Relaxed structures from a DFT study of OOH adsorbed on Cu(111)

They can include metastable forms and reference structures, such as a clean host or a free molecule. Learned potentials proposed many of the starting structures, and made any amorphous part.

A slab (Cu64HO2), relaxed in rev-vdW-DF2 with the first 32 atoms held:
67
Lattice="10.2041 0 0 -5.102 8.837 0 0 0 22.5" pbc="T T F"
Cu 1.276 0.736 6
Cu 3.826 0.736 6
Cu 6.378 0.736 6
Cu 8.929 0.736 6
Cu 0 2.946 6
Cu 2.551 2.946 6
Cu 5.102 2.946 6
Cu 7.653 2.946 6
Cu -1.276 5.155 6
Cu 1.275 5.155 6
Cu 3.826 5.155 6
Cu 6.378 5.155 6
Cu -2.551 7.364 6
Cu 0 7.364 6
Cu 2.551 7.364 6
Cu 5.102 7.364 6
Cu 0 0 8.083
Cu 2.551 0 8.083
Cu 5.102 0 8.083
Cu 7.653 0 8.083
Cu -1.276 2.209 8.083
Cu 1.275 2.209 8.083
Cu 3.826 2.209 8.083
Cu 6.378 2.209 8.083
Cu -2.551 4.418 8.083
Cu 0 4.418 8.083
Cu 2.551 4.418 8.083
Cu 5.102 4.418 8.083
Cu -3.827 6.628 8.083
Cu -1.276 6.628 8.083
Cu 1.276 6.628 8.083
Cu 3.826 6.628 8.083
Cu 5.068 1.495 10.134
Cu -1.308 3.695 10.137
Cu 1.249 3.699 10.141
Cu 3.798 3.697 10.136
Cu 6.341 3.698 10.134
Cu -2.581 5.902 10.139
Cu -0.029 5.907 10.149
Cu 2.523 5.906 10.144
Cu -1.3 8.12 10.139
Cu 1.249 8.121 10.14
Cu -0.03 1.475 10.179
Cu 2.501 1.482 10.172
Cu 7.635 1.483 10.161
Cu 5.068 5.929 10.173
Cu -3.855 8.116 10.163
Cu 3.81 8.125 10.184
Cu 3.812 0.754 12.196
Cu 6.306 0.759 12.193
Cu -0.032 2.999 12.175
Cu 2.52 2.977 12.2
Cu 5.059 2.968 12.202
Cu 7.598 2.996 12.195
Cu -1.301 5.167 12.21
Cu 1.241 5.173 12.214
Cu 3.783 5.159 12.199
Cu 6.355 5.153 12.196
Cu -2.523 7.347 12.174
Cu -0.024 7.379 12.209
Cu 2.491 7.364 12.181
Cu 1.297 0.773 12.261
Cu 8.801 0.817 12.259
Cu 5.082 7.317 12.266
O -4.585 8.527 13.737
O 9.401 0.375 14.235
H -0.423 1.135 14.727

A slab (Cu64HO2), relaxed in rev-vdW-DF2 with the first 32 atoms held:
67
Lattice="10.2041 0 0 -5.102 8.837 0 0 0 22.5" pbc="T T F"
Cu 1.276 0.736 6
Cu 3.826 0.736 6
Cu 6.378 0.736 6
Cu 8.929 0.736 6
Cu 0 2.946 6
Cu 2.551 2.946 6
Cu 5.102 2.946 6
Cu 7.653 2.946 6
Cu -1.276 5.155 6
Cu 1.275 5.155 6
Cu 3.826 5.155 6
Cu 6.378 5.155 6
Cu -2.551 7.364 6
Cu 0 7.364 6
Cu 2.551 7.364 6
Cu 5.102 7.364 6
Cu 0 0 8.083
Cu 2.551 0 8.083
Cu 5.102 0 8.083
Cu 7.653 0 8.083
Cu -1.276 2.209 8.083
Cu 1.275 2.209 8.083
Cu 3.826 2.209 8.083
Cu 6.378 2.209 8.083
Cu -2.551 4.418 8.083
Cu 0 4.418 8.083
Cu 2.551 4.418 8.083
Cu 5.102 4.418 8.083
Cu -3.827 6.628 8.083
Cu -1.276 6.628 8.083
Cu 1.276 6.628 8.083
Cu 3.826 6.628 8.083
Cu 2.522 1.494 10.134
Cu -1.302 3.697 10.143
Cu 1.25 3.696 10.134
Cu 3.793 3.696 10.134
Cu 6.347 3.696 10.139
Cu -2.581 5.908 10.147
Cu -0.026 5.907 10.144
Cu 5.071 5.905 10.141
Cu -3.855 8.12 10.14
Cu -1.303 8.119 10.14
Cu -0.042 1.485 10.167
Cu 5.084 1.483 10.165
Cu 7.624 1.475 10.174
Cu 2.52 5.922 10.168
Cu 1.257 8.123 10.172
Cu 3.79 8.121 10.168
Cu 1.266 0.757 12.199
Cu 3.764 0.76 12.204
Cu 8.976 0.804 12.25
Cu -0.021 2.986 12.199
Cu 2.515 2.966 12.206
Cu 5.051 2.984 12.204
Cu 7.618 3.005 12.178
Cu -1.314 5.175 12.21
Cu 1.23 5.151 12.2
Cu 3.803 5.152 12.199
Cu 6.344 5.171 12.211
Cu 2.512 7.292 12.247
Cu -2.584 7.383 12.211
Cu -0.072 7.361 12.181
Cu 5.109 7.359 12.177
Cu 6.255 0.8 12.251
O 7.635 0.005 13.496
O 2.687 8.655 15.017
H 7.299 0.61 15.318

A slab (Cu64HO2), relaxed in rev-vdW-DF2 with the first 32 atoms held:
67
Lattice="10.2041 0 0 -5.102 8.837 0 0 0 22.5" pbc="T T F"
Cu 1.276 0.736 6
Cu 3.826 0.736 6
Cu 6.378 0.736 6
Cu 8.929 0.736 6
Cu 0 2.946 6
Cu 2.551 2.946 6
Cu 5.102 2.946 6
Cu 7.653 2.946 6
Cu -1.276 5.155 6
Cu 1.275 5.155 6
Cu 3.826 5.155 6
Cu 6.378 5.155 6
Cu -2.551 7.364 6
Cu 0 7.364 6
Cu 2.551 7.364 6
Cu 5.102 7.364 6
Cu 0 0 8.083
Cu 2.551 0 8.083
Cu 5.102 0 8.083
Cu 7.653 0 8.083
Cu -1.276 2.209 8.083
Cu 1.275 2.209 8.083
Cu 3.826 2.209 8.083
Cu 6.378 2.209 8.083
Cu -2.551 4.418 8.083
Cu 0 4.418 8.083
Cu 2.551 4.418 8.083
Cu 5.102 4.418 8.083
Cu -3.827 6.628 8.083
Cu -1.276 6.628 8.083
Cu 1.276 6.628 8.083
Cu 3.826 6.628 8.083
Cu 5.076 1.488 10.147
Cu 7.622 1.489 10.147
Cu 6.349 3.702 10.137
Cu -2.581 5.908 10.137
Cu 5.072 5.908 10.134
Cu -3.857 8.118 10.136
Cu -1.307 8.115 10.137
Cu 1.246 8.12 10.147
Cu 3.799 8.116 10.14
Cu -0.031 1.501 10.162
Cu 2.522 1.5 10.159
Cu -1.291 3.692 10.162
Cu 1.249 3.699 10.18
Cu 3.786 3.691 10.161
Cu -0.018 5.9 10.161
Cu 2.511 5.904 10.162
Cu 1.24 0.716 12.181
Cu 3.808 0.739 12.203
Cu 8.879 0.742 12.2
Cu 6.342 0.758 12.214
Cu 5.088 2.961 12.204
Cu 7.598 2.964 12.202
Cu -1.348 5.197 12.181
Cu 3.824 5.194 12.178
Cu 6.34 5.175 12.204
Cu -2.588 7.385 12.204
Cu -0.044 7.404 12.203
Cu 2.522 7.406 12.201
Cu 5.068 7.382 12.204
Cu -0.094 2.921 12.256
Cu 2.584 2.922 12.253
Cu 1.247 5.256 12.258
O 1.22 3.71 13.543
O 0.981 3.736 15.056
H 1.911 3.753 15.359
